Relaxed crystal structures

Ce2CdSb4 (P-4m2), relaxed in r2SCAN:
{"group": "P-4m2", "cell": {"a": 4.358, "c": 10.944}, "sites": [["Ce", "2g", 0, 0.5, 0.2654], ["Cd", "1a", 0, 0, 0], ["Sb", "1c", 0.5, 0.5, 0.5], ["Sb", "1d", 0, 0, 0.5], ["Sb", "2g", 0, 0.5, 0.83]]}
